Relaxed point defects in BeSiN2 (Pna21)

Each is one defect in a periodic cell, named by the atoms that it adds and removes. Nearby atoms may have rearranged, and its site needn't be the most stable one. Unless it was free, the lattice is the bulk crystal's, which may come from another functional.

One interstitial N atom (Be32N65Si32, charge -2, atomic moments summing to 0.7 μB), loosely relaxed in r2SCAN:
129
Lattice="0 5.7413 -9.3458 0 -5.7413 -9.3458 -9.9414 5.7413 0" pbc="T T T"
N -4.598 3.6 -16.956
N -2.083 2.156 -16.917
N -7.097 5.045 -16.926
N -9.586 6.447 -16.89
Si -2.907 0.727 -16.364
Si -5.394 2.167 -16.372
Be -7.868 3.573 -16.352
Be -0.439 -0.721 -16.343
N -0.429 -0.742 -14.568
N -2.868 0.704 -14.62
N -5.36 2.186 -14.628
N -0.399 2.175 -14.588
N -7.882 3.587 -14.574
N -2.904 3.625 -14.608
N -5.417 5.027 -14.613
N -7.904 6.381 -14.524
Be -4.543 0.702 -14.056
Si -4.547 3.622 -14.07
Si -2.066 -0.716 -14.005
Be -7.04 2.147 -14.022
Be -2.079 2.161 -14.013
Si -9.527 3.581 -14.019
Si -7.039 5 -13.987
Be -9.539 6.446 -13.963
N -4.553 3.609 -12.354
N -2.085 -0.693 -12.266
N -4.521 0.692 -12.349
N -9.563 3.566 -12.281
N -7.049 5.012 -12.252
N -2.086 5.062 -12.284
N -4.543 6.499 -12.284
N -6.999 2.139 -12.235
N -2.059 2.142 -12.243
N -9.515 6.469 -12.206
N -7.041 7.859 -12.231
N -9.558 9.316 -12.247
Si -5.308 2.149 -11.788
Si -0.428 -3.587 -11.674
Be -2.908 -2.144 -11.698
Be -5.375 -0.716 -11.711
Be -0.423 -0.718 -11.668
Si -7.854 0.741 -11.655
Si -2.915 0.727 -11.68
Si -0.42 2.146 -11.661
Be -7.888 3.579 -11.671
Be -2.896 3.604 -11.664
Be -5.355 5.031 -11.69
Si -7.859 6.423 -11.627
N -4.805 2.082 -10.216
N -8.053 3.615 -9.971
N -5.306 5.064 -9.972
N -0.435 -3.575 -9.922
N -2.918 -2.13 -9.912
N -5.398 -0.73 -9.923
N -0.456 -0.724 -9.903
N -7.869 0.708 -9.906
N -2.813 0.68 -9.944
N -0.363 2.166 -9.921
N -2.827 3.652 -9.902
N -0.394 5.019 -9.904
N -7.801 6.355 -9.894
N -2.863 6.46 -9.942
N -5.357 7.922 -9.948
N -7.865 9.348 -9.897
Si -4.56 -2.143 -9.359
Be -4.484 0.707 -9.391
Be -4.557 6.465 -9.376
Be -7.034 7.833 -9.351
Be -2.093 -3.587 -9.35
Si -7.033 -0.701 -9.33
Si -2.07 -0.717 -9.34
Be -9.55 0.712 -9.323
Be -2.056 2.175 -9.349
Si -9.598 3.612 -9.339
Si -4.517 3.59 -9.325
Si -6.91 4.771 -9.302
Si -2.035 5.047 -9.34
Be -9.48 6.43 -9.342
Si -9.504 9.333 -9.34
Be -7.393 2.203 -9.145
N -6.05 2.925 -8.892
N -2.13 -0.673 -7.596
N -4.591 0.791 -7.631
N -2.047 2.144 -7.573
N -9.621 3.594 -7.587
N -7.053 4.999 -7.553
N -2.055 5.076 -7.593
N -9.512 6.463 -7.565
N -4.541 6.508 -7.582
N -7.034 7.866 -7.575
N -9.546 9.307 -7.589
N -4.38 3.69 -7.497
N -7.316 2.117 -7.323
Si -5.513 2.301 -7.257
Si -0.447 -3.588 -6.994
Be -2.911 -2.127 -7.021
Be -5.413 -0.657 -7.029
Be -0.447 -0.706 -7.001
Si -2.963 0.766 -7.035
Si -0.418 2.137 -7.015
Be -2.843 3.626 -6.966
Be -5.331 5.028 -6.994
Si -7.863 6.433 -7.025
Si -7.973 0.663 -6.911
Be -7.955 3.596 -6.923
N -2.9 0.72 -5.282
N -5.404 2.199 -5.34
N -0.394 2.162 -5.265
N -7.846 6.447 -5.262
N -0.433 -0.722 -5.225
N -7.911 3.636 -5.174
N -2.886 3.608 -5.203
N -5.399 5.019 -5.236
Si -2.078 -0.692 -4.687
Be -4.596 0.772 -4.734
Be -7.046 2.141 -4.7
Be -2.078 2.159 -4.674
Si -4.564 3.572 -4.725
Si -7.032 5.035 -4.659
Be -9.52 6.467 -4.667
Si -9.539 3.601 -4.643
N -4.585 3.568 -2.951
N -2.061 2.138 -2.904
N -7.061 5.053 -2.907
N -9.5 6.491 -2.887
Si -5.396 2.155 -2.353
Be -0.407 -0.708 -2.326
Si -2.914 0.728 -2.345
Be -7.863 3.584 -2.326

One interstitial Be atom (Be33N64Si32, charge +2), loosely relaxed in r2SCAN:
129
Lattice="0 5.7413 -9.3458 0 -5.7413 -9.3458 -9.9414 5.7413 0" pbc="T T T"
N -2.068 2.139 -16.924
N -4.578 3.568 -16.933
N -9.529 6.48 -16.928
Be -0.426 -0.726 -16.357
Si -2.908 0.72 -16.358
Be -7.885 3.54 -16.354
Si -5.394 2.141 -16.349
N -0.419 -0.733 -14.593
N -2.879 0.701 -14.611
N -5.366 2.169 -14.603
N -0.394 2.167 -14.617
N -7.879 3.614 -14.603
N -2.91 3.607 -14.585
N -5.393 5 -14.567
N -7.849 6.44 -14.6
Si -2.056 -0.716 -14.028
Be -4.554 0.721 -14.027
Be -7.044 2.15 -14.03
Be -2.072 2.154 -14.028
Si -9.525 3.588 -14.029
Si -4.539 3.577 -14.007
Si -7.036 5.015 -14.008
Be -9.547 6.459 -14.009
N -2.085 -0.705 -12.281
N -7.037 2.138 -12.251
N -2.062 2.143 -12.261
N -9.546 3.57 -12.282
N -4.579 3.57 -12.262
N -7.065 5.039 -12.272
N -2.097 5.044 -12.276
N -7.036 7.872 -12.251
N -9.551 9.311 -12.287
N -4.544 0.736 -12.239
N -9.52 6.476 -12.249
N -4.554 6.481 -12.241
Si -0.43 -3.587 -11.695
Be -2.894 -2.15 -11.68
Be -5.386 -0.705 -11.708
Be -0.409 -0.721 -11.691
Si -7.892 0.721 -11.724
Si -2.885 0.72 -11.721
Si -5.397 2.151 -11.706
Si -0.426 2.152 -11.696
Be -7.88 3.597 -11.7
Be -2.895 3.593 -11.686
Be -5.386 5.025 -11.68
Si -7.884 6.457 -11.684
N -7.855 0.689 -9.958
N -2.845 0.702 -9.965
N -0.398 -3.575 -9.943
N -2.918 -2.128 -9.909
N -5.417 -0.699 -9.874
N -0.421 -0.741 -9.915
N -5.37 2.148 -9.926
N -0.41 2.16 -9.945
N -7.886 3.612 -9.92
N -2.914 3.604 -9.91
N -5.398 4.999 -9.91
N -0.427 5.001 -9.916
N -7.854 6.437 -9.936
N -2.886 6.443 -9.936
N -5.376 7.927 -9.931
N -7.915 9.291 -9.942
Si -7.112 -0.798 -9.462
Be -4.428 0.74 -9.533
Be -7.096 2.205 -9.454
Be -2.079 -3.594 -9.35
Si -2.053 -0.726 -9.357
Be -9.552 0.717 -9.359
Be -2.065 2.159 -9.358
Si -9.53 3.585 -9.358
Si -7.036 5.028 -9.353
Si -2.068 5.027 -9.351
Be -9.534 6.456 -9.352
Si -9.553 9.313 -9.358
Si -4.546 -2.156 -9.335
Si -4.544 3.601 -9.345
Be -4.557 6.464 -9.347
Be -7.047 7.865 -9.348
Be -6.037 0.692 -8.279
N -7.011 -0.621 -7.673
N -2.102 -0.7 -7.61
N -4.571 0.769 -7.564
N -6.947 2.033 -7.616
N -2.07 2.138 -7.581
N -9.537 3.562 -7.607
N -4.564 3.605 -7.591
N -7.063 5.036 -7.602
N -2.088 5.044 -7.601
N -9.523 6.476 -7.58
N -4.549 6.481 -7.576
N -7.034 7.876 -7.576
N -9.538 9.313 -7.609
Si -0.437 -3.583 -7.013
Be -2.891 -2.157 -7.004
Be -0.413 -0.714 -7.011
Si -7.944 0.711 -6.966
Si -2.889 0.718 -7.015
Si -0.424 2.15 -7.014
Be -7.899 3.64 -7.01
Be -2.878 3.606 -7.003
Be -5.379 5.052 -7.005
Si -7.887 6.457 -7.012
Be -5.339 -0.819 -6.914
Si -5.342 2.257 -6.913
N -2.893 0.701 -5.276
N -0.398 2.17 -5.27
N -7.876 3.599 -5.259
N -7.852 6.44 -5.265
N -0.429 -0.736 -5.247
N -5.359 2.193 -5.217
N -2.909 3.61 -5.234
N -5.391 5.01 -5.232
Si -2.067 -0.717 -4.677
Be -4.551 0.719 -4.651
Be -7.052 2.157 -4.655
Be -2.076 2.155 -4.673
Si -9.527 3.589 -4.687
Si -7.034 5.022 -4.684
Be -9.539 6.459 -4.683
Si -4.533 3.619 -4.637
N -2.07 2.137 -2.903
N -4.58 3.588 -2.899
N -7.067 5.034 -2.929
N -9.529 6.476 -2.911
Be -7.89 3.566 -2.379
Be -0.421 -0.722 -2.35
Si -2.911 0.721 -2.339
Si -5.397 2.156 -2.335

One interstitial Be atom (Be33N64Si32, charge +1, atomic moments summing to 0.6 μB), loosely relaxed in r2SCAN:
129
Lattice="0 5.7413 -9.3458 0 -5.7413 -9.3458 -9.9414 5.7413 0" pbc="T T T"
N -4.576 3.563 -16.953
N -2.069 2.138 -16.927
N -7.049 5.078 -16.928
N -9.542 6.481 -16.923
Be -0.43 -0.728 -16.359
Si -2.907 0.719 -16.363
Si -5.394 2.141 -16.363
Be -7.875 3.567 -16.349
N -0.421 -0.733 -14.588
N -2.876 0.702 -14.615
N -5.363 2.171 -14.617
N -0.394 2.17 -14.613
N -7.882 3.609 -14.588
N -2.908 3.606 -14.593
N -5.394 4.995 -14.562
N -7.86 6.441 -14.568
Si -2.058 -0.714 -14.025
Be -4.553 0.722 -14.031
Be -7.045 2.15 -14.034
Be -2.072 2.153 -14.023
Si -9.525 3.587 -14.024
Si -4.536 3.575 -14.013
Si -7.039 5.01 -13.996
Be -9.554 6.461 -13.991
N -2.09 -0.7 -12.279
N -4.544 0.738 -12.265
N -7.037 2.138 -12.272
N -2.06 2.138 -12.254
N -9.55 3.571 -12.278
N -4.571 3.574 -12.279
N -7.064 5.039 -12.261
N -2.095 5.04 -12.282
N -9.545 9.316 -12.28
N -9.523 6.479 -12.24
N -4.549 6.475 -12.248
N -7.035 7.88 -12.241
Si -0.431 -3.59 -11.699
Be -2.891 -2.154 -11.684
Be -5.374 -0.729 -11.722
Be -0.414 -0.72 -11.685
Si -7.904 0.722 -11.74
Si -2.903 0.721 -11.703
Si -5.395 2.156 -11.718
Si -0.423 2.159 -11.685
Be -7.874 3.586 -11.689
Be -2.894 3.591 -11.689
Be -5.381 5.022 -11.683
Si -7.882 6.462 -11.678
N -5.357 -0.796 -9.99
N -7.923 0.708 -10.011
N -2.883 0.7 -9.951
N -5.355 2.189 -9.978
N -0.402 -3.571 -9.949
N -2.896 -2.145 -9.914
N -0.423 -0.737 -9.912
N -0.392 2.178 -9.937
N -7.876 3.596 -9.913
N -2.906 3.606 -9.916
N -5.395 5.005 -9.914
N -0.427 5.006 -9.921
N -7.85 6.443 -9.933
N -2.88 6.439 -9.941
N -5.364 7.892 -9.937
N -7.866 9.372 -9.913
Be -4.563 0.706 -9.487
Be -2.07 -3.593 -9.357
Si -4.538 -2.178 -9.371
Si -7.01 -0.661 -9.426
Si -2.065 -0.721 -9.363
Be -9.548 0.72 -9.38
Be -7.049 2.119 -9.436
Be -2.073 2.154 -9.36
Si -9.521 3.584 -9.362
Si -4.545 3.595 -9.37
Si -7.035 5.02 -9.357
Si -2.062 5.024 -9.357
Be -9.531 6.463 -9.354
Be -4.557 6.453 -9.354
Be -7.042 7.903 -9.354
Si -9.51 9.34 -9.36
Be -6.116 0.663 -8.063
N -2.108 -0.697 -7.612
N -6.977 2.053 -7.559
N -2.074 2.136 -7.583
N -9.542 3.563 -7.608
N -4.564 3.607 -7.606
N -7.063 5.034 -7.605
N -2.089 5.043 -7.606
N -9.524 6.479 -7.583
N -4.546 6.477 -7.58
N -7.034 7.879 -7.579
N -9.54 9.32 -7.606
N -4.578 0.768 -7.543
Si -0.441 -3.579 -7.012
Be -2.894 -2.157 -7.016
Be -0.416 -0.714 -7.019
Si -2.902 0.719 -7.016
Si -0.425 2.156 -7.024
Be -7.891 3.618 -7.012
Be -2.879 3.606 -7.012
Be -5.38 5.05 -7.015
Si -7.884 6.46 -7.023
Be -5.335 -0.845 -6.896
Si -7.975 0.705 -6.927
Si -5.343 2.271 -6.911
N -0.428 -0.738 -5.254
N -2.888 0.7 -5.273
N -0.4 2.176 -5.278
N -7.879 3.6 -5.254
N -7.852 6.44 -5.278
N -5.359 2.192 -5.216
N -2.905 3.612 -5.244
N -5.39 5.006 -5.244
Si -2.063 -0.719 -4.681
Be -4.548 0.716 -4.653
Be -2.073 2.154 -4.679
Si -9.524 3.592 -4.68
Si -7.034 5.024 -4.692
Be -9.543 6.462 -4.696
Be -7.054 2.164 -4.643
Si -4.529 3.615 -4.647
N -2.07 2.135 -2.911
N -4.565 3.567 -2.924
N -7.067 5.042 -2.949
N -9.542 6.48 -2.943
Be -0.418 -0.716 -2.352
Si -2.908 0.717 -2.342
Si -5.392 2.15 -2.338
Be -7.87 3.595 -2.342

One interstitial Si atom (Be32N64Si33, charge +4), loosely relaxed in r2SCAN:
129
Lattice="0 5.7413 -9.3458 0 -5.7413 -9.3458 -9.9414 5.7413 0" pbc="T T T"
N -2.063 2.139 -16.914
N -4.581 3.574 -16.906
N -9.51 6.483 -16.932
Be -0.418 -0.726 -16.354
Si -2.903 0.721 -16.351
Si -5.396 2.139 -16.329
Be -7.924 3.467 -16.318
N -0.409 -0.732 -14.601
N -2.882 0.699 -14.594
N -5.36 2.161 -14.573
N -0.386 2.166 -14.616
N -7.876 3.615 -14.601
N -2.907 3.611 -14.575
N -7.83 6.445 -14.617
N -5.393 4.992 -14.536
Be -4.543 0.713 -14.073
Si -2.043 -0.73 -14.047
Be -7.052 2.153 -14.035
Be -2.056 2.168 -14.044
Si -9.528 3.588 -14.025
Si -4.529 3.58 -13.995
Si -7.037 5.018 -13.997
Be -9.542 6.461 -14.014
N -2.06 -0.726 -12.305
N -2.033 2.171 -12.287
N -9.545 3.568 -12.279
N -7.068 5.038 -12.261
N -2.1 5.043 -12.259
N -9.515 6.478 -12.251
N -9.539 9.321 -12.285
N -7.052 2.142 -12.245
N -4.576 3.57 -12.239
N -4.558 6.48 -12.217
N -7.04 7.875 -12.24
N -4.522 0.734 -12.097
Be -5.432 -0.756 -11.794
Si -2.761 0.727 -11.778
Si -0.437 -3.584 -11.688
Be -2.888 -2.154 -11.669
Be -0.392 -0.725 -11.693
Si -7.907 0.719 -11.74
Si -5.433 2.192 -11.742
Si -0.403 2.162 -11.698
Be -7.904 3.618 -11.702
Be -2.884 3.6 -11.673
Be -5.391 5.034 -11.665
Si -7.884 6.458 -11.675
Be -4.406 0.638 -10.345
N -7.838 0.688 -9.96
N -2.825 0.693 -10.022
N -0.402 -3.574 -9.934
N -2.927 -2.12 -9.901
N -0.431 -0.733 -9.916
N -5.384 2.078 -9.89
N -0.426 2.152 -9.946
N -7.914 3.635 -9.922
N -2.922 3.591 -9.898
N -5.406 4.967 -9.892
N -0.432 4.997 -9.905
N -7.853 6.438 -9.927
N -2.894 6.44 -9.917
N -5.388 7.943 -9.913
N -7.942 9.257 -9.949
N -5.439 -0.659 -9.833
Si -7.195 -0.842 -9.464
Si -2.059 -0.718 -9.355
Be -2.077 2.148 -9.359
Be -7.224 2.255 -9.447
Si -9.557 3.599 -9.353
Si -9.583 9.296 -9.35
Be -2.081 -3.6 -9.336
Si -4.528 -2.179 -9.295
Be -9.589 0.72 -9.341
Si -4.53 3.6 -9.304
Si -7.044 5.034 -9.339
Si -2.074 5.024 -9.338
Be -9.541 6.455 -9.348
Be -4.554 6.458 -9.329
Be -7.053 7.849 -9.334
Si -5.802 0.753 -8.617
N -6.948 -0.571 -7.728
N -6.886 1.997 -7.678
N -2.111 -0.694 -7.61
N -2.073 2.137 -7.58
N -9.54 3.569 -7.603
N -4.568 3.595 -7.562
N -7.066 5.043 -7.587
N -2.087 5.042 -7.588
N -9.528 6.477 -7.575
N -4.551 6.482 -7.559
N -7.036 7.877 -7.561
N -9.533 9.308 -7.603
N -4.586 0.766 -7.431
Si -0.43 -3.584 -7.008
Be -2.879 -2.153 -6.989
Be -0.425 -0.705 -7.003
Si -7.922 0.71 -6.978
Si -2.871 0.721 -6.994
Si -0.431 2.146 -7.005
Be -2.871 3.6 -6.99
Be -7.96 3.734 -6.978
Be -5.381 5.059 -6.992
Si -7.897 6.463 -7.002
Be -5.325 -0.814 -6.857
Si -5.343 2.274 -6.835
N -2.892 0.703 -5.255
N -0.402 2.171 -5.263
N -7.879 3.603 -5.263
N -7.855 6.444 -5.255
N -0.431 -0.732 -5.242
N -5.376 2.209 -5.162
N -2.911 3.602 -5.228
N -5.385 5.019 -5.202
Si -2.064 -0.713 -4.659
Be -2.076 2.151 -4.657
Si -9.534 3.593 -4.684
Si -7.041 5.025 -4.688
Be -9.55 6.461 -4.679
Be -4.547 0.716 -4.622
Be -7.061 2.16 -4.633
Si -4.523 3.624 -4.612
N -2.077 2.139 -2.889
N -4.58 3.595 -2.875
N -7.069 5.035 -2.926
N -9.537 6.475 -2.899
Be -7.903 3.55 -2.388
Be -0.427 -0.721 -2.342
Si -2.912 0.72 -2.321
Si -5.402 2.153 -2.321

One interstitial Si atom (Be32N64Si33, charge +3, atomic moments summing to 0.6 μB), loosely relaxed in r2SCAN:
129
Lattice="0 5.7413 -9.3458 0 -5.7413 -9.3458 -9.9414 5.7413 0" pbc="T T T"
N -2.068 2.141 -16.913
N -4.594 3.578 -16.919
N -7.093 4.999 -16.911
N -9.521 6.483 -16.922
Be -0.414 -0.728 -16.355
Si -2.907 0.723 -16.355
Si -5.407 2.141 -16.337
Be -7.9 3.542 -16.323
N -0.406 -0.737 -14.599
N -2.877 0.697 -14.596
N -5.359 2.16 -14.578
N -0.387 2.171 -14.613
N -7.881 3.596 -14.566
N -2.91 3.614 -14.585
N -7.844 6.444 -14.583
N -5.405 4.994 -14.538
Si -2.039 -0.737 -14.059
Be -4.543 0.71 -14.074
Be -2.049 2.175 -14.053
Be -7.061 2.149 -14.029
Si -9.526 3.579 -14.02
Si -4.534 3.587 -14.01
Si -7.049 5.011 -13.985
Be -9.537 6.462 -14.008
N -2.05 -0.732 -12.317
N -2.016 2.184 -12.296
N -9.547 3.564 -12.272
N -4.57 3.572 -12.255
N -2.101 5.044 -12.264
N -9.529 9.332 -12.277
N -7.047 2.129 -12.24
N -7.068 5.035 -12.245
N -9.513 6.48 -12.243
N -4.559 6.476 -12.221
N -7.041 7.881 -12.221
N -4.501 0.73 -12.132
Be -5.442 -0.782 -11.789
Si -2.73 0.733 -11.809
Si -5.421 2.191 -11.757
Si -0.441 -3.587 -11.688
Be -2.887 -2.158 -11.675
Be -0.384 -0.729 -11.692
Si -7.925 0.712 -11.724
Si -0.385 2.174 -11.692
Be -7.897 3.602 -11.688
Be -2.881 3.604 -11.679
Be -5.392 5.031 -11.668
Si -7.881 6.459 -11.664
Be -4.348 0.572 -10.44
N -2.791 0.691 -10.05
N -7.947 0.698 -9.978
N -0.416 -3.567 -9.935
N -2.911 -2.127 -9.905
N -5.373 -0.693 -9.89
N -0.421 -0.73 -9.916
N -5.305 2.108 -9.941
N -0.399 2.168 -9.945
N -7.908 3.614 -9.907
N -2.908 3.599 -9.903
N -5.405 4.972 -9.895
N -0.439 5 -9.908
N -7.849 6.441 -9.918
N -2.893 6.44 -9.921
N -5.377 7.93 -9.915
N -7.898 9.338 -9.911
Si -2.049 -0.721 -9.361
Be -7.313 2.183 -9.372
Be -2.06 2.155 -9.366
Be -2.079 -3.596 -9.338
Si -4.521 -2.184 -9.311
Si -7.152 -0.727 -9.338
Be -9.602 0.717 -9.348
Si -9.557 3.598 -9.349
Si -4.516 3.616 -9.313
Si -7.045 5.026 -9.333
Si -2.069 5.028 -9.337
Be -9.531 6.463 -9.344
Be -4.557 6.46 -9.331
Be -7.054 7.886 -9.326
Si -9.547 9.321 -9.344
Si -5.613 0.835 -8.76
N -2.121 -0.689 -7.617
N -6.968 2.066 -7.595
N -2.081 2.131 -7.587
N -9.548 3.571 -7.602
N -4.581 3.585 -7.57
N -7.068 5.035 -7.584
N -2.096 5.041 -7.588
N -9.532 6.474 -7.574
N -4.553 6.482 -7.56
N -7.042 7.87 -7.557
N -9.556 9.307 -7.6
N -4.603 0.779 -7.424
Si -0.428 -3.585 -7.007
Be -2.894 -2.149 -6.999
Be -0.421 -0.711 -7.008
Si -7.92 0.68 -6.957
Si -2.882 0.723 -6.994
Si -0.432 2.15 -7.012
Be -2.882 3.594 -6.998
Be -7.917 3.654 -6.993
Be -5.388 5.056 -6.998
Si -7.897 6.46 -7.005
Be -5.426 -0.824 -6.878
Si -5.399 2.279 -6.832
N -2.895 0.701 -5.258
N -0.411 2.17 -5.267
N -7.86 6.441 -5.257
N -0.434 -0.735 -5.245
N -5.382 2.203 -5.157
N -7.879 3.603 -5.248
N -2.914 3.599 -5.237
N -5.387 5.015 -5.208
Si -2.065 -0.714 -4.664
Be -2.077 2.147 -4.663
Si -9.527 3.596 -4.68
Si -7.045 5.025 -4.686
Be -9.555 6.462 -4.685
Be -4.558 0.711 -4.628
Be -7.074 2.159 -4.617
Si -4.527 3.617 -4.622
N -2.081 2.137 -2.895
N -4.574 3.584 -2.888
N -7.067 5.043 -2.93
N -9.549 6.478 -2.923
Be -0.425 -0.715 -2.341
Si -2.914 0.719 -2.324
Si -5.401 2.149 -2.319
Be -7.883 3.583 -2.34

N in place of one Be atom (Be31N65Si32, charge +1), loosely relaxed in r2SCAN:
128
Lattice="0 5.7413 -9.3458 0 -5.7413 -9.3458 -9.9414 5.7413 0" pbc="T T T"
N -7.079 5.047 -16.97
N -2.096 2.152 -16.909
N -4.584 3.574 -16.947
Be -0.477 -0.792 -16.36
Si -5.4 2.157 -16.358
Be -7.875 3.594 -16.363
Si -2.925 0.719 -16.346
N -7.884 6.445 -14.665
N -0.425 -0.738 -14.605
N -2.88 0.7 -14.605
N -5.365 2.173 -14.614
N -0.395 2.17 -14.623
N -7.888 3.608 -14.592
N -2.914 3.61 -14.584
N -5.405 5.012 -14.595
Si -2.068 -0.721 -14.019
Be -4.562 0.72 -14.017
Be -7.039 2.157 -14.027
Be -2.09 2.153 -14.011
Si -9.52 3.58 -14.016
Si -4.557 3.595 -14.026
Si -7.047 5.029 -14.044
Be -9.538 6.457 -14.031
N -2.085 -0.71 -12.273
N -7.023 2.148 -12.274
N -4.577 3.577 -12.281
N -7.069 5.045 -12.294
N -2.099 5.038 -12.277
N -9.521 6.464 -12.262
N -4.546 6.476 -12.25
N -7.033 7.872 -12.259
N -9.546 9.298 -12.281
N -4.543 0.735 -12.248
N -2.064 2.131 -12.249
N -9.552 3.545 -12.249
Si -0.398 -3.641 -11.688
Be -2.89 -2.16 -11.681
Be -5.369 -0.726 -11.689
Be -0.414 -0.731 -11.687
Si -7.834 0.718 -11.697
Si -2.904 0.712 -11.686
Si -0.422 2.14 -11.693
Si -5.386 2.157 -11.694
Be -7.857 3.587 -11.696
Be -2.905 3.586 -11.688
Be -5.384 5.022 -11.695
Si -7.88 6.459 -11.697
N -7.595 0.751 -9.994
N -0.539 4.853 -9.976
N -2.891 -2.156 -9.901
N -5.355 -0.756 -9.917
N -0.423 -0.766 -9.913
N -2.869 0.688 -9.939
N -0.386 2.138 -9.943
N -5.335 2.178 -9.947
N -7.866 3.611 -9.909
N -2.932 3.586 -9.914
N -5.394 5.007 -9.916
N -7.852 6.444 -9.946
N -2.886 6.435 -9.927
N -5.366 7.904 -9.941
N -7.879 9.36 -9.923
N -0.372 -3.617 -9.815
Si -6.998 -0.727 -9.372
Be -4.549 0.717 -9.356
Be -2.075 2.143 -9.352
Be -6.981 2.175 -9.364
Si -4.555 3.589 -9.351
Si -7.025 5.039 -9.351
Be -7.044 7.897 -9.354
Si -9.517 9.307 -9.358
Be -2.137 -3.602 -9.307
Si -4.542 -2.169 -9.35
Si -2.064 -0.726 -9.341
Si -9.472 3.638 -9.301
Si -2.109 4.995 -9.347
Be -9.519 6.458 -9.35
Be -4.571 6.458 -9.348
N -9.588 0.877 -9.208
N -9.559 0.862 -7.708
N -2.093 -0.695 -7.595
N -4.549 0.741 -7.577
N -2.065 2.138 -7.574
N -7.024 2.16 -7.589
N -9.546 3.615 -7.575
N -4.578 3.579 -7.6
N -2.1 5.046 -7.598
N -7.063 5.051 -7.603
N -9.519 6.488 -7.577
N -4.555 6.48 -7.575
N -7.039 7.885 -7.578
N -9.558 9.325 -7.607
Si -7.839 0.74 -7.059
Si -0.485 -3.487 -6.993
Be -2.927 -2.132 -7
Be -5.38 -0.713 -7.017
Be -0.419 -0.68 -6.994
Si -2.911 0.724 -7.008
Si -5.384 2.159 -7.012
Si -0.428 2.154 -7.011
Be -7.853 3.609 -6.998
Be -2.908 3.582 -7.005
Be -5.383 5.025 -7.009
Si -7.879 6.469 -7.012
N -2.88 0.705 -5.259
N -5.369 2.171 -5.266
N -0.393 2.166 -5.259
N -7.849 6.442 -5.264
N -0.424 -0.733 -5.229
N -7.878 3.609 -5.245
N -2.905 3.601 -5.232
N -5.388 5.004 -5.241
Si -2.069 -0.716 -4.674
Be -4.562 0.72 -4.676
Be -2.067 2.148 -4.669
Be -7.048 2.16 -4.688
Si -9.513 3.594 -4.672
Si -4.548 3.587 -4.674
Si -7.027 5.024 -4.682
Be -9.52 6.456 -4.67
N -2.041 2.122 -2.864
N -4.565 3.562 -2.928
N -7.047 5.03 -2.941
N -9.495 6.446 -2.864
Be -7.865 3.59 -2.351
Be -0.424 -0.751 -2.345
Si -2.912 0.706 -2.333
Si -5.393 2.149 -2.345
